Relaxed structures: Pm-3m YZn(100) on Pnma CaTiO3(010)

5 cells of YZn(100) on 2 of CaTiO3(010), with [02-1] along [101]; the film is strained by −3.1% and −4.5% in the plane and +4.0% along its normal. The learned potential PET-MAD placed the film on the substrate, for up to three pairs of terminations. DFT then relaxed up to 6 Å on each side of the interface, with the rest of the substrate held and the rest of the film rigid, and the same atoms of each slab alone.

The interface (20 Ca, 60 O, 20 Ti, 20 Y and 20 Zn atoms), relaxed in r2SCAN+rVV10:
140
Lattice="5.3625 5.4441 0 -5.3625 5.4441 0 0 0 46.08" pbc="T T F"
O -2.336 2.587 6.968
O -0.342 5.307 6.968
O 5.021 5.307 6.968
O -2.336 8.031 6.968
Ca -0.086 2.984 7.178
Ca -2.589 5.703 7.177
Ca 2.774 5.703 7.177
Ca -0.086 8.428 7.178
O 1.096 1.595 8.584
O -3.775 4.319 8.584
O 1.587 4.319 8.584
O 1.096 7.04 8.584
Ti 0.003 0.055 8.82
Ti -2.681 2.776 8.819
Ti 2.682 2.776 8.819
Ti 0.003 5.499 8.82
O -1.092 3.814 9.131
O -1.587 6.536 9.133
O 3.775 6.536 9.133
O -1.092 9.259 9.131
Ca -0.026 2.506 10.805
O 2.286 2.821 10.78
Ca -2.654 5.226 10.805
Ca 2.708 5.226 10.805
O -4.966 5.543 10.779
O 0.396 5.543 10.779
Ca -0.026 7.95 10.805
O 2.286 8.265 10.78
O -1.122 3.865 12.362
O -1.559 6.587 12.362
O 3.803 6.587 12.362
O -1.122 9.309 12.362
Ti 0 0 12.666
Ti -2.681 2.722 12.666
Ti 2.681 2.722 12.666
Ti 0 5.444 12.666
O 1.122 1.579 12.97
O -3.803 4.302 12.97
O 1.559 4.302 12.97
O 1.122 7.024 12.97
O -2.273 2.623 14.571
Ca 0.044 2.947 14.571
O -0.408 5.345 14.571
O 4.954 5.345 14.571
Ca -2.725 5.669 14.571
Ca 2.637 5.669 14.571
O -2.273 8.067 14.571
Ca 0.044 8.391 14.571
O 1.122 1.579 16.172
O -3.803 4.302 16.172
O 1.559 4.302 16.172
O 1.122 7.024 16.172
Ti 0 0 16.476
Ti -2.681 2.722 16.476
Ti 2.681 2.722 16.476
Ti 0 5.444 16.476
O -1.122 3.865 16.78
O -1.559 6.587 16.78
O 3.803 6.587 16.78
O -1.122 9.309 16.78
Ca -0.044 2.497 18.381
O 2.273 2.821 18.381
Ca -2.637 5.219 18.381
Ca 2.725 5.219 18.381
O -4.954 5.543 18.381
O 0.408 5.543 18.381
Ca -0.044 7.941 18.381
O 2.273 8.265 18.381
O -1.118 3.855 20.005
O -1.587 6.577 20.036
O 3.803 6.559 19.981
O -1.112 9.283 19.98
Ti 2.688 2.75 20.25
Ti -0.031 5.452 20.248
Ti -0.004 0.005 20.268
Ti 2.664 8.162 20.257
O 1.123 1.562 20.639
O 1.538 4.289 20.592
O 1.12 7.023 20.599
O -3.796 4.29 20.67
Ca 0.038 3 22.066
Ca 2.547 5.654 22.092
O -2.198 2.489 22.185
O 4.851 5.267 22.225
O -0.378 5.389 22.225
Ca -2.723 5.792 22.16
Ca 0.073 8.401 22.156
O -2.268 8.184 22.255
O 1.043 1.716 23.82
O -3.763 4.328 23.845
O 1.196 6.962 23.93
Ti 0.037 0.157 24.005
Ti -2.684 2.732 23.973
Ti 2.806 2.958 24.12
Ti -0.157 5.497 24.121
O 1.509 4.367 24.303
O -1.146 3.833 24.442
O -1.723 6.563 24.514
O -1.039 9.277 24.813
O 3.926 6.527 24.897
Y 0.291 2.77 25.829
Y -2.752 4.78 25.973
Y 1.932 6.195 26.095
Y -1.151 7.488 26.531
Y 4.714 5.09 26.807
Zn 2.345 3.893 28.039
Zn -0.27 4.97 27.955
Zn 1.089 8.506 28.024
Zn -3.696 6.627 28.137
Zn -1.622 2.287 28.181
Y 1.722 6.345 29.926
Y -2.576 4.389 29.983
Y -1.452 7.525 29.987
Y 0.558 3.091 30.134
Y 4.902 5.279 30.065
Zn -1.528 2.06 31.858
Zn 2.762 4.238 31.858
Zn -0.456 5.327 31.858
Zn -3.673 6.416 31.858
Zn 0.617 8.593 31.858
Y 0.617 3.149 33.706
Y -2.6 4.238 33.706
Y 4.907 5.327 33.706
Y 1.689 6.416 33.706
Y -1.528 7.504 33.706
Zn -1.526 2.062 35.557
Zn 2.764 4.24 35.557
Zn -0.454 5.328 35.557
Zn -3.671 6.417 35.557
Zn 0.619 8.595 35.557
Y 0.616 3.145 37.403
Y -2.601 4.233 37.403
Y 4.906 5.322 37.403
Y 1.689 6.411 37.403
Y -1.529 7.5 37.403
Zn -1.526 2.057 39.14
Zn 2.764 4.235 39.14
Zn -0.454 5.324 39.14
Zn -3.671 6.413 39.14
Zn 0.619 8.59 39.14

The strained slab of Pm-3m YZn(100) alone (20 Y and 20 Zn atoms), relaxed in r2SCAN+rVV10:
40
Lattice="5.3625 5.4441 0 -5.3625 5.4441 0 0 0 25.92" pbc="T T F"
Y 0.59 3.157 6.643
Y -2.626 4.246 6.646
Y 4.881 5.334 6.644
Y 1.664 6.423 6.642
Y -1.555 7.512 6.645
Zn -1.554 2.067 8.376
Zn 2.734 4.247 8.376
Zn -0.479 5.335 8.376
Zn -3.7 6.424 8.376
Zn 0.592 8.599 8.376
Y 0.591 3.157 10.204
Y -2.626 4.247 10.204
Y 4.881 5.334 10.204
Y 1.664 6.424 10.205
Y -1.554 7.512 10.204
Zn -1.554 2.068 12.049
Zn 2.736 4.246 12.049
Zn -0.481 5.335 12.049
Zn -3.699 6.424 12.049
Zn 0.591 8.601 12.049
Y 0.591 3.157 13.897
Y -2.626 4.246 13.897
Y 4.881 5.335 13.897
Y 1.664 6.424 13.897
Y -1.554 7.513 13.897
Zn -1.552 2.07 15.747
Zn 2.738 4.248 15.747
Zn -0.48 5.337 15.747
Zn -3.697 6.425 15.747
Zn 0.593 8.603 15.747
Y 0.59 3.153 17.593
Y -2.627 4.241 17.593
Y 4.88 5.33 17.593
Y 1.663 6.419 17.593
Y -1.555 7.508 17.593
Zn -1.552 2.065 19.33
Zn 2.738 4.243 19.33
Zn -0.48 5.332 19.33
Zn -3.697 6.421 19.33
Zn 0.593 8.598 19.33

The interface (20 Ca, 60 O, 20 Ti, 20 Y and 20 Zn atoms), relaxed in r2SCAN+rVV10:
140
Lattice="5.3625 5.4441 0 -5.3625 5.4441 0 0 0 46.08" pbc="T T F"
O -1.165 3.883 6.628
O -1.513 6.605 6.631
O 3.849 6.605 6.631
O -1.165 9.327 6.628
Ti -2.58 2.813 6.987
Ti -0.1 5.534 6.987
Ti 5.262 5.534 6.987
Ti -2.58 8.257 6.987
O 1.205 1.425 7.152
O -3.884 4.148 7.154
O 1.479 4.148 7.154
O 1.205 6.869 7.152
Ca 0.092 2.899 8.656
Ca -2.771 5.622 8.655
Ca 2.592 5.622 8.655
Ca 0.092 8.343 8.656
O -2.247 2.633 8.792
O -0.431 5.353 8.792
O 4.931 5.353 8.792
O -2.247 8.077 8.792
O 1.131 1.59 10.368
O -3.81 4.312 10.369
O 1.552 4.312 10.369
O 1.131 7.034 10.368
Ti 0.013 5.375 10.709
Ti -2.694 8.098 10.707
Ti 2.668 8.098 10.707
Ti 0.013 10.819 10.709
O -1.13 3.894 11.011
O -1.549 6.616 11.011
O 3.813 6.616 11.011
O -1.13 9.338 11.011
Ca -0.044 2.497 12.578
O 2.273 2.821 12.578
Ca -2.637 5.219 12.578
Ca 2.725 5.219 12.578
O -4.954 5.543 12.578
O 0.408 5.543 12.578
Ca -0.044 7.941 12.578
O 2.273 8.265 12.578
O -1.122 3.865 14.179
O -1.559 6.587 14.179
O 3.803 6.587 14.179
O -1.122 9.309 14.179
Ti 0 0 14.483
Ti -2.681 2.722 14.483
Ti 2.681 2.722 14.483
Ti 0 5.444 14.483
O 1.122 1.579 14.787
O -3.803 4.302 14.787
O 1.559 4.302 14.787
O 1.122 7.024 14.787
O -2.273 2.623 16.388
Ca 0.044 2.947 16.388
O -0.408 5.345 16.388
O 4.954 5.345 16.388
Ca -2.725 5.669 16.388
Ca 2.637 5.669 16.388
O -2.273 8.067 16.388
Ca 0.044 8.391 16.388
O 1.122 1.579 17.989
O -3.803 4.302 17.989
O 1.559 4.302 17.989
O 1.122 7.024 17.989
Ti 0 0 18.293
Ti -2.681 2.722 18.293
Ti 2.681 2.722 18.293
Ti 0 5.444 18.293
O -1.122 3.865 18.597
O -1.559 6.587 18.597
O 3.803 6.587 18.597
O -1.122 9.309 18.597
Ca -0.009 2.536 20.145
O 2.336 2.787 20.217
Ca -2.614 5.239 20.177
Ca 2.72 5.21 20.162
O 0.374 5.51 20.211
O -4.938 5.58 20.223
Ca -0.085 7.912 20.155
O 2.234 8.278 20.218
O -1.172 3.86 21.859
O -1.529 6.585 21.925
O 3.832 6.642 21.875
O -1.105 9.359 21.86
Ti 2.688 2.735 22.127
Ti 0.014 5.415 22.114
Ti -5.313 5.486 22.078
Ti 2.607 8.165 22.06
O 1.55 4.251 22.311
O 1.196 1.559 22.426
O 1.114 6.975 22.365
O -3.816 4.299 22.452
Ca -0.214 2.782 23.681
Ca 2.712 5.578 23.721
Ca 0.034 8.459 23.718
Ca -2.59 5.666 23.874
O -0.226 5.145 24.133
O 5.007 5.534 24.141
O -2.233 8.206 24.124
O 2.815 7.961 24.19
Y -0.211 0.561 26.261
Y 0.107 4.924 26.276
Y 2.199 7.997 26.284
Y -2.123 8.361 26.289
Y -2.77 5.476 27.634
Zn 2.64 5.448 28.165
Zn 1.215 2.512 28.335
Zn 0.207 9.419 28.3
Zn -1.282 3.072 28.395
Zn -0.314 6.889 28.366
Y -0.5 0.958 30.268
Y 0.489 4.519 30.325
Y 1.719 7.695 30.291
Y -1.763 8.677 30.304
Y -2.68 5.459 30.622
Zn 1.597 2.199 32.232
Zn -1.62 3.288 32.232
Zn 2.67 5.465 32.232
Zn -0.548 6.554 32.232
Zn 0.525 9.821 32.232
Y -0.548 1.11 34.08
Y 0.525 4.377 34.08
Y -2.693 5.465 34.08
Y 1.597 7.643 34.08
Y -1.62 8.732 34.08
Zn 1.599 2.201 35.931
Zn -1.619 3.289 35.931
Zn 2.671 5.467 35.931
Zn -0.546 6.556 35.931
Zn 0.526 9.822 35.931
Y -0.549 1.106 37.777
Y 0.524 4.372 37.777
Y -2.694 5.461 37.777
Y 1.596 7.639 37.777
Y -1.621 8.727 37.777
Zn 1.599 2.196 39.514
Zn -1.619 3.285 39.514
Zn 2.671 5.462 39.514
Zn -0.546 6.551 39.514
Zn 0.526 9.818 39.514

The interface (20 Ca, 60 O, 20 Ti, 20 Y and 20 Zn atoms), relaxed in r2SCAN+rVV10:
140
Lattice="5.3625 5.4441 0 -5.3625 5.4441 0 0 0 46.08" pbc="T T F"
O -2.336 2.587 7.041
O -0.342 5.307 7.041
O 5.021 5.307 7.041
O -2.336 8.031 7.041
Ca -0.086 2.984 7.251
Ca -2.589 5.703 7.25
Ca 2.774 5.703 7.25
Ca -0.086 8.428 7.251
O 1.096 1.595 8.657
O -3.775 4.319 8.657
O 1.587 4.319 8.657
O 1.096 7.04 8.657
Ti 0.003 0.055 8.893
Ti -2.681 2.776 8.892
Ti 2.682 2.776 8.892
Ti 0.003 5.499 8.893
O -1.092 3.814 9.204
O -1.587 6.536 9.205
O 3.775 6.536 9.205
O -1.092 9.259 9.204
Ca -0.026 2.506 10.877
O 2.286 2.821 10.852
Ca -2.654 5.226 10.878
Ca 2.708 5.226 10.878
O -4.966 5.543 10.852
O 0.396 5.543 10.852
Ca -0.026 7.95 10.877
O 2.286 8.265 10.852
O -1.122 3.865 12.435
O -1.559 6.587 12.435
O 3.803 6.587 12.435
O -1.122 9.309 12.435
Ti 0 0 12.739
Ti -2.681 2.722 12.739
Ti 2.681 2.722 12.739
Ti 0 5.444 12.739
O 1.122 1.579 13.043
O -3.803 4.302 13.043
O 1.559 4.302 13.043
O 1.122 7.024 13.043
O -2.273 2.623 14.644
Ca 0.044 2.947 14.644
O -0.408 5.345 14.644
O 4.954 5.345 14.644
Ca -2.725 5.669 14.644
Ca 2.637 5.669 14.644
O -2.273 8.067 14.644
Ca 0.044 8.391 14.644
O 1.122 1.579 16.245
O -3.803 4.302 16.245
O 1.559 4.302 16.245
O 1.122 7.024 16.245
Ti 0 0 16.549
Ti -2.681 2.722 16.549
Ti 2.681 2.722 16.549
Ti 0 5.444 16.549
O -1.122 3.865 16.853
O -1.559 6.587 16.853
O 3.803 6.587 16.853
O -1.122 9.309 16.853
Ca -0.044 2.497 18.454
O 2.273 2.821 18.454
Ca -2.637 5.219 18.454
Ca 2.725 5.219 18.454
O -4.954 5.543 18.454
O 0.408 5.543 18.454
Ca -0.044 7.941 18.454
O 2.273 8.265 18.454
O -1.125 3.855 20.03
O -1.566 6.587 20.055
O 3.812 6.567 20.079
O -1.122 9.303 20.056
Ti -2.682 2.727 20.331
Ti 2.679 2.727 20.334
Ti -0.009 5.446 20.325
Ti -5.359 5.441 20.356
O 1.125 7.013 20.647
O 1.131 1.559 20.708
O -3.802 4.288 20.683
O 1.549 4.287 20.658
O -2.25 2.606 22.243
O -0.441 5.325 22.223
Ca 2.636 5.674 22.215
Ca 0.089 8.389 22.243
Ca 0.04 2.976 22.26
O 4.946 5.258 22.336
Ca -2.764 5.683 22.292
O -2.237 8.123 22.278
O 1.156 6.94 23.737
O 1.102 1.543 23.855
O -3.849 4.198 23.935
O 1.589 4.317 23.908
Ti -2.666 2.754 24.084
Ti 2.688 2.833 24.089
Ti -0.075 5.555 24.053
Ti -0.009 0.124 24.186
O -1.035 3.779 24.292
O -1.657 6.539 24.294
O 3.716 6.486 24.492
O -1.213 9.257 24.815
Zn 2.551 5.394 25.7
Zn -0.854 3.689 26.247
Zn -2.384 6.426 26.157
Zn -3.531 4.208 26.385
Zn 0.351 6.14 26.817
Y -0.812 8.815 26.982
Y 2.689 7.314 28.044
Y 0.615 0.847 28.063
Y 1.57 4.033 28.249
Y -1.668 5.119 28.555
Zn 1.205 9.334 29.715
Zn 3.913 4.989 29.821
Zn 0.492 6.555 29.783
Zn -2.611 7.465 30.001
Zn -0.532 2.851 30.085
Y 0.517 0.795 31.809
Y 1.589 4.062 31.809
Y -1.628 5.15 31.809
Y 2.662 7.328 31.809
Y -0.556 8.417 31.809
Zn -0.556 2.973 33.657
Zn -3.773 4.062 33.657
Zn 3.734 5.151 33.657
Zn 0.517 6.239 33.657
Zn -2.701 7.328 33.657
Y 0.516 0.793 35.478
Y 1.588 4.059 35.478
Y -1.629 5.148 35.478
Y 2.661 7.326 35.478
Y -0.557 8.415 35.478
Zn -0.557 2.971 37.376
Zn -3.775 4.06 37.376
Zn 3.733 5.149 37.376
Zn 0.515 6.238 37.376
Zn -2.702 7.327 37.376
Y 0.513 0.788 39.106
Y 1.586 4.054 39.106
Y -1.632 5.143 39.106
Y 2.658 7.321 39.106
Y -0.559 8.41 39.106

The strained slab of Pm-3m YZn(100) alone (20 Y and 20 Zn atoms), relaxed in r2SCAN+rVV10:
40
Lattice="5.3625 5.4441 0 -5.3625 5.4441 0 0 0 25.92" pbc="T T F"
Zn -0.588 2.928 6.479
Zn -3.806 4.017 6.479
Zn 3.702 5.106 6.479
Zn 0.484 6.195 6.479
Zn -2.733 7.283 6.479
Y 0.484 0.75 8.271
Y 1.556 4.017 8.271
Y -1.661 5.106 8.271
Y 2.629 7.283 8.271
Y -0.589 8.372 8.271
Zn -0.588 2.929 10.157
Zn -3.806 4.018 10.157
Zn 3.702 5.106 10.157
Zn 0.484 6.195 10.157
Zn -2.733 7.284 10.157
Y 0.484 0.751 12.028
Y 1.557 4.018 12.028
Y -1.661 5.106 12.028
Y 2.629 7.284 12.028
Y -0.588 8.373 12.028
Zn -0.588 2.929 13.876
Zn -3.806 4.018 13.876
Zn 3.702 5.106 13.876
Zn 0.484 6.195 13.876
Zn -2.733 7.284 13.876
Y 0.483 0.749 15.696
Y 1.556 4.015 15.696
Y -1.662 5.104 15.696
Y 2.628 7.282 15.696
Y -0.589 8.37 15.696
Zn -0.59 2.927 17.594
Zn -3.807 4.016 17.594
Zn 3.7 5.105 17.594
Zn 0.482 6.194 17.594
Zn -2.735 7.282 17.594
Y 0.481 0.744 19.325
Y 1.553 4.01 19.325
Y -1.664 5.099 19.325
Y 2.626 7.277 19.325
Y -0.592 8.366 19.325
